Relaxed surfaces of TiHf3Ni4Ge4 (Pm)

Miller indices refer to the conventional cell with roughly a = 6.4 Å, b = 3.8 Å, c = 7.2 Å, beta = 90.0°. A slab's termination, or an adsorbate's site, needn't be the most stable one. Unless it was free, the lattice is the bulk crystal's, which may come from another functional.

A (10-1) slab (12 Ge, 9 Hf, 12 Ni and 3 Ti atoms), relaxed in r2SCAN with the first 12 atoms held:
36
Lattice="3.8156 0 0 0 9.6583 0 0 0 28.0061" pbc="T T F"
Ge 1.908 8.394 12.316
Ti 0 6.501 12.416
Hf 1.908 1.477 12.611
Ni 0 3.538 13.023
Ge 1.908 4.964 13.4
Ni 0 9.022 13.633
Ni 1.908 7.168 14.381
Ge 0 1.676 14.626
Ni 1.908 3.029 14.938
Hf 0 5.004 15.4
Hf 1.908 0.043 15.605
Ge 0 7.713 15.69
Ge 1.908 3.106 7.478
Ti 0 1.214 7.906
Hf 1.908 5.881 7.887
Ni 0 7.708 8.329
Ge 1.908 9.078 8.337
Ni 0 3.701 8.818
Ni 1.908 1.722 9.547
Ge 0 5.925 9.843
Ni 1.908 7.268 10.179
Hf 0 9.225 10.551
Hf 1.908 4.282 10.776
Ge 0 2.29 10.859
Ge 1.908 4.157 17.136
Ti 0 2.265 17.248
Hf 1.908 6.907 17.469
Ni 0 8.957 17.791
Ge 1.908 0.747 18.19
Ni 0 4.742 18.495
Ni 1.908 2.916 19.194
Ni 1.908 8.547 19.626
Ge 0 7.197 19.653
Hf 0 0.665 20.111
Hf 1.908 5.347 20.261
Ge 0 3.359 20.648

A (101) slab (12 Ge, 9 Hf, 12 Ni and 3 Ti atoms), relaxed in r2SCAN with the first 12 atoms held:
36
Lattice="3.8156 0 0 0 9.6986 0 0 0 28.0005" pbc="T T F"
Ge 1.908 1.741 12.296
Hf 0 3.733 12.491
Hf 1.908 8.769 12.646
Ni 0 6.731 13.089
Ge 1.908 5.35 13.559
Ni 0 1.2 13.668
Ni 1.908 3.042 14.398
Ge 0 8.621 14.63
Ni 1.908 7.257 15.018
Ti 0 5.228 15.45
Hf 1.908 0.549 15.666
Ge 0 2.573 15.705
Ge 1.908 7.056 7.439
Hf 1.908 4.319 7.922
Hf 0 9.068 7.86
Ni 0 2.525 8.446
Ge 1.908 1.192 8.535
Ni 0 6.603 8.884
Ni 1.908 8.486 9.574
Ge 0 4.372 9.851
Ni 1.908 2.988 10.269
Ti 0 0.973 10.624
Hf 1.908 5.988 10.851
Ge 0 8.013 10.902
Ge 1.908 5.983 17.096
Hf 0 7.976 17.285
Hf 1.908 3.302 17.509
Ni 0 1.302 17.83
Ge 1.908 9.586 18.305
Ni 0 5.471 18.515
Ni 1.908 7.329 19.173
Ni 1.908 1.724 19.676
Ge 0 3.056 19.728
Ti 0 9.623 20.063
Hf 1.908 4.947 20.28
Ge 0 7.001 20.605

A (112) slab (20 Ge, 15 Hf, 20 Ni and 5 Ti atoms), relaxed in r2SCAN with the first 20 atoms held:
60
Lattice="7.4768 0 0 -3.6086 9.7775 0 0 0 25.9961" pbc="T T F"
Hf 3.025 4.272 10.929
Ge 0.49 3.366 11.07
Ni 6.424 1.587 11.213
Ge 5.186 5.961 11.2
Ni 3.927 1.748 12.355
Ge -1.225 9.674 12.432
Ge 1.652 7.157 12.451
Ti 3.769 8.804 12.648
Hf 5.809 3.833 12.763
Ni 1.169 4.863 12.976
Ni 3.68 6.014 13.038
Hf -0.933 7.062 13.29
Hf 1.078 2.064 13.356
Ge 6.02 1.158 13.498
Ge 3.239 3.753 13.627
Ni 0.868 9.157 13.641
Ni -1.629 9.318 14.783
Ge -0.295 4.949 14.878
Ge 4.304 7.467 14.86
Ti 1.821 6.596 15.075
Ge -1.274 4.167 7.484
Ge 1.838 1.647 7.594
Ni 0.154 6.013 7.811
Ti 3.783 3.32 7.963
Hf 2.255 8.259 8.068
Ni -2.567 9.287 8.25
Ni 3.968 0.643 8.26
Hf 6.594 1.653 8.479
Ge 2.44 5.559 8.462
Hf 4.981 6.41 8.523
Ge -0.432 8.224 8.464
Ni 0.906 3.672 8.682
Ni 5.882 3.951 9.934
Ge 4.367 2.089 10.082
Ge 3.585 9.341 10.135
Ti 1.828 1.23 10.262
Hf 0.293 6.053 10.281
Ni 3.078 7.02 10.516
Ni -1.773 8.202 10.547
Hf 0.947 9.203 10.804
Hf 3.919 1.672 15.237
Ni -0.833 2.671 15.461
Ni 1.769 3.848 15.496
Hf 4.583 4.843 15.762
Hf 2.992 9.632 15.801
Ge 0.423 8.716 15.867
Ge 1.308 1.552 15.973
Ni -1.098 6.938 16.082
Ni 3.918 7.197 17.311
Ti -0.14 4.443 17.434
Ge 2.347 5.26 17.445
Ge 5.323 2.674 17.566
Hf -1.742 9.181 17.579
Ni 4.514 0.447 17.731
Ni -0.048 1.612 17.82
Hf 2.624 2.608 18.006
Hf 1.095 7.549 18.116
Ni 4.586 4.813 18.223
Ge -1.395 6.578 18.487
Ge 3.084 9.282 18.589

A (013) slab (24 Ge, 18 Hf, 24 Ni and 6 Ti atoms), relaxed in r2SCAN with the first 24 atoms held:
72
Lattice="6.43 0 0 -0.0303 13.5409 0 0 0 25.9606" pbc="T T F"
Hf 0.121 5.562 11.577
Hf 3.081 12.352 11.607
Ge 1.639 1.148 11.734
Ni 2.302 3.464 11.829
Ge 1.502 7.939 11.768
Ni 0.883 10.234 11.828
Ni 4.073 1.377 12.098
Ge 4.736 3.642 12.11
Ni 5.525 8.144 12.092
Ge 4.954 10.474 12.208
Hf 3.359 6.048 12.346
Ti 6.284 12.809 12.331
Hf 0.121 2.336 13.615
Hf 3.081 9.126 13.646
Ge 1.502 4.714 13.806
Ge 1.609 11.463 13.772
Ni 2.302 0.239 13.867
Ni 0.883 7.009 13.866
Ge 4.736 0.416 14.148
Ni 5.525 4.919 14.13
Ni 4.043 11.693 14.136
Ge 4.954 7.249 14.247
Hf 3.359 2.822 14.384
Ti 6.284 9.584 14.37
Ge 1.573 0.84 7.455
Ge 1.605 7.532 7.463
Hf 3.215 5.381 7.773
Ge 4.683 10.139 7.81
Hf -0.012 12.171 7.755
Ge 5.003 3.404 7.906
Ni 0.912 3.026 8.036
Ni 2.279 9.781 8.002
Ni 5.714 1.135 8.148
Ni 3.904 7.9 8.102
Hf 3.271 12.43 8.311
Ti 6.404 5.624 8.367
Hf 3.128 2.006 9.432
Hf 0.103 8.771 9.379
Ge 1.713 4.375 9.774
Ni 2.262 6.706 9.818
Ge 1.447 11.171 9.786
Ni 0.928 13.493 9.801
Ge 4.728 6.849 10.026
Ge 4.984 0.128 10.135
Ni 4.125 4.565 10.05
Ni 5.483 11.336 10.063
Ti 6.312 2.515 10.29
Hf 3.37 9.293 10.301
Hf 3.058 5.888 15.689
Hf 0.111 12.633 15.67
Ge 1.51 1.518 15.883
Ni 0.923 3.823 15.91
Ge 1.607 8.266 15.853
Ni 2.239 10.593 15.905
Ni 5.485 1.671 16.122
Ge 4.664 10.715 16.122
Ge 4.988 4.031 16.234
Ni 4.1 8.426 16.162
Ti 6.285 6.383 16.551
Hf 3.311 13.139 16.571
Hf 3.149 2.751 17.687
Hf 0.019 9.495 17.661
Ni 0.758 0.508 17.845
Ni 2.402 7.275 17.857
Ni 5.48 12.113 17.946
Ni 4.019 5.344 17.978
Ti 0.028 2.939 18.069
Ge 1.611 5.006 18.086
Ge 1.453 11.791 18.146
Hf 3.199 9.765 18.195
Ge 4.749 7.519 18.443
Ge 4.93 0.836 18.488

A (11-2) slab (20 Ge, 15 Hf, 20 Ni and 5 Ti atoms), relaxed in r2SCAN with the first 20 atoms held:
60
Lattice="7.4768 0 0 3.5564 9.7567 0 0 0 26.037" pbc="T T F"
Hf 1.915 3.93 10.938
Ge 6.822 4.782 11.101
Ge 4.073 2.199 11.238
Ni 5.316 6.617 11.227
Ge 0.436 1.017 12.39
Ni 2.804 6.444 12.366
Ge 8.817 8.345 12.465
Hf 6.232 9.171 12.641
Hf 4.66 4.349 12.756
Ni 2.529 2.169 13.023
Ni 7.509 3.322 12.973
Ti 5.43 1.147 13.278
Hf 7.444 6.131 13.37
Ge 4.875 6.984 13.534
Ge 2.126 4.401 13.671
Ni 3.368 8.819 13.659
Ge 5.966 3.219 14.823
Ni 8.334 8.646 14.799
Ge 3.313 0.79 14.898
Hf 0.728 1.617 15.073
Ge 5.137 4.038 7.513
Ge 8.025 6.591 7.455
Ni 6.496 2.132 7.808
Hf 2.608 4.914 7.875
Hf 4.629 9.646 8.019
Ni 2.834 7.526 8.24
Ni 7.267 8.703 8.205
Hf 3.843 1.762 8.526
Ge 1.288 2.592 8.482
Ti 5.479 6.474 8.519
Ge 9.457 9.678 8.519
Ni 7.241 4.521 8.705
Ni 4.747 4.231 9.94
Ge 3.316 6.143 10.095
Ge 5.91 8.598 10.055
Hf 8.183 6.987 10.208
Hf 6.618 2.115 10.265
Ni 1.94 1.176 10.511
Ni 8.093 9.741 10.534
Ti 3.39 8.764 10.793
Hf 2.774 6.485 15.25
Ni 8.08 4.332 15.484
Ni 5.507 5.509 15.456
Ti 3.468 3.377 15.764
Hf 5.499 8.344 15.801
Ge 10.359 9.192 15.91
Ge 7.661 6.607 16.023
Ni 5.322 1.275 16.12
Ni 2.862 0.995 17.321
Ge 1.333 2.956 17.472
Hf 6.238 3.76 17.469
Ge 4.134 5.512 17.552
Hf 8.23 8.723 17.615
Ni 6.211 6.602 17.792
Ni 3.443 7.74 17.75
Ti 9.054 5.505 17.857
Hf 7.515 0.661 18.134
Ni 3.579 3.318 18.127
Ge 5.003 1.519 18.564
Ge 5.586 8.705 18.605
